Relaxed surfaces of Sc5In2O2 (Imma)

Miller indices refer to the conventional cell with roughly a = 6.4 Å, b = 17.8 Å, c = 6.5 Å. A slab's termination, or an adsorbate's site, needn't be the most stable one. Unless it was free, the lattice is the bulk crystal's, which may come from another functional.

A (010) slab (8 In, 8 O and 20 Sc atoms, net moment 2.4 μB), relaxed in r2SCAN with the first 18 atoms held:
36
Lattice="6.279 0 0 0 6.3135 0 0 0 30.2288" pbc="T T F"
Sc 1.57 1.578 11.743
Sc 4.709 1.578 11.743
O 0 0 11.788
O 3.139 3.157 11.788
Sc 1.57 4.735 11.834
Sc 4.709 4.735 11.834
In 0 3.207 13.939
In 3.139 6.264 13.939
Sc 0 0.212 14.103
Sc 3.139 2.945 14.103
O 3.139 3.387 16.126
Sc 1.57 4.735 16.126
Sc 4.709 4.735 16.126
O 0 6.083 16.126
Sc 0 0.212 18.15
Sc 3.139 2.945 18.15
In 0 3.207 18.313
In 3.139 6.264 18.313
Sc 1.57 1.578 7.392
Sc 4.709 1.578 7.392
O 0 0.349 7.563
O 3.139 2.808 7.563
Sc 3.139 3.341 9.467
Sc 0 6.13 9.467
In 3.139 0.043 9.614
In 0 3.114 9.614
O 0 0.013 20.436
O 3.139 3.144 20.436
Sc 1.57 1.578 20.507
Sc 4.709 1.578 20.507
Sc 1.57 4.735 20.453
Sc 4.709 4.735 20.453
In 0 3.174 22.591
In 3.139 6.297 22.591
Sc 3.139 3.158 22.715
Sc 0 6.312 22.715

A (011) slab (16 In, 16 O and 40 Sc atoms, net moment 5.1 μB), relaxed in r2SCAN:
72
Lattice="9.7517 0 0 -4.0429 11.8894 0 0 0 26.7659" pbc="T T F"
Sc 5.618 1.916 7.932
O 7.47 2.541 7.879
Sc 3.57 7.841 8.057
In 4.799 4.994 8.23
In 2.807 10.854 8.221
Sc 8.633 1.268 8.901
Sc 7.617 4.257 8.903
O 3.889 1.326 9.028
Sc 6.637 7.18 8.96
Sc 5.595 10.244 8.961
O 1.867 7.264 9.065
Sc 1.948 0.666 9.518
Sc -0.085 6.599 9.525
In 0.872 3.612 9.644
In -1.177 9.548 9.599
Sc 3.856 2.981 10.293
Sc 1.8 8.914 10.347
Sc 0.831 11.876 10.276
Sc 2.819 5.92 10.362
O 7.686 5.933 10.477
O 5.663 11.87 10.477
In 4.767 8.254 11.08
In 6.779 2.304 11.184
Sc 5.719 5.242 11.465
Sc 3.68 11.219 11.47
O 3.766 4.583 11.639
O 1.728 10.549 11.621
Sc 0.016 1.685 11.868
Sc -0.98 4.614 11.87
Sc -1.994 7.624 11.891
Sc -3.001 10.582 11.891
In 2.908 0.995 12.552
In 0.882 6.926 12.57
Sc 0.104 10.009 12.736
Sc 2.163 4.029 12.78
O 0.014 3.316 13.389
O -2.013 9.268 13.377
Sc 7.649 2.576 14.03
Sc 5.59 8.556 13.986
In 6.871 5.658 14.196
In 4.845 11.589 14.214
Sc 1.002 2.002 14.875
Sc -0.006 4.96 14.875
Sc -1.02 7.97 14.896
Sc -2.016 10.9 14.898
O 6.024 2.035 15.145
O 3.987 8.001 15.127
Sc 4.072 1.365 15.296
Sc 2.033 7.342 15.3
In 0.973 10.28 15.582
In 2.985 4.331 15.686
O 2.089 0.714 16.289
O 0.067 6.651 16.289
Sc 5.952 3.67 16.419
Sc 4.933 6.664 16.404
Sc 6.921 0.708 16.49
Sc 3.897 9.603 16.473
In -2.871 8.972 17.122
Sc 0.096 0.029 17.248
In -0.822 3.036 17.167
Sc -1.914 5.985 17.241
O 5.885 5.321 17.701
O 3.863 11.258 17.738
Sc 2.157 2.34 17.805
Sc 1.116 5.404 17.806
Sc 0.136 8.327 17.863
Sc -0.88 11.316 17.865
In 4.945 1.73 18.545
In 2.954 7.591 18.536
Sc 4.182 4.743 18.708
Sc 2.134 10.668 18.834
O 0.283 10.044 18.887

A (001) slab (16 In, 16 O and 40 Sc atoms, net moment 5.3 μB), relaxed in r2SCAN:
72
Lattice="6.279 0 0 0 17.3523 0 0 0 27.9503" pbc="T T F"
Sc 0 2.24 7.388
Sc 0 6.359 7.511
In 3.139 2.145 7.707
In 3.139 6.547 7.733
O 0 4.33 7.802
O 0 0.374 7.978
Sc 1.581 0.076 9.164
Sc 4.698 0.076 9.164
Sc 1.581 4.287 9.175
Sc 4.698 4.287 9.175
Sc 1.621 8.59 9.245
Sc 4.658 8.59 9.245
O 3.139 4.325 10.564
Sc 3.139 15.101 10.648
In 0 6.52 10.737
In 0 10.805 10.726
Sc 3.139 10.916 10.681
O 3.139 0.037 10.849
In 0 2.188 10.84
In 0 15.197 10.768
O 3.139 8.613 10.881
O 3.139 13.013 10.932
Sc 3.139 2.319 11.069
Sc 3.139 6.307 11.082
Sc 1.558 13.018 12.285
Sc 4.721 13.018 12.285
Sc 1.56 8.703 12.403
Sc 4.719 8.703 12.403
Sc 1.547 17.303 12.375
Sc 4.732 17.303 12.375
O 0 13.008 13.664
Sc 0 2.328 13.811
Sc 0 6.321 13.762
In 3.139 10.83 13.885
In 3.139 15.193 13.881
O 0 8.669 13.972
O 0 17.346 13.978
In 3.139 2.154 14.065
In 3.139 6.517 14.07
Sc 0 11.005 14.139
Sc 0 14.997 14.188
O 0 4.332 14.287
Sc 1.56 0.027 15.547
Sc 4.719 0.027 15.547
Sc 1.547 8.626 15.575
Sc 4.732 8.626 15.575
Sc 1.558 4.342 15.665
Sc 4.721 4.342 15.665
Sc 3.139 10.995 16.881
Sc 3.139 14.983 16.868
O 3.139 4.337 17.019
O 3.139 8.713 17.101
In 0 10.864 17.11
O 3.139 17.29 17.069
In 0 2.129 17.224
In 0 6.521 17.182
In 0 15.196 17.213
Sc 3.139 2.24 17.269
Sc 3.139 6.425 17.303
O 3.139 13.001 17.387
Sc 1.621 17.266 18.705
Sc 4.658 17.266 18.705
Sc 1.581 8.752 18.786
Sc 4.698 8.752 18.786
Sc 1.581 12.963 18.775
Sc 4.698 12.963 18.775
O 0 9.05 19.972
O 0 13.007 20.148
In 3.139 10.821 20.243
In 3.139 15.223 20.218
Sc 0 15.036 20.44
Sc 0 10.916 20.562
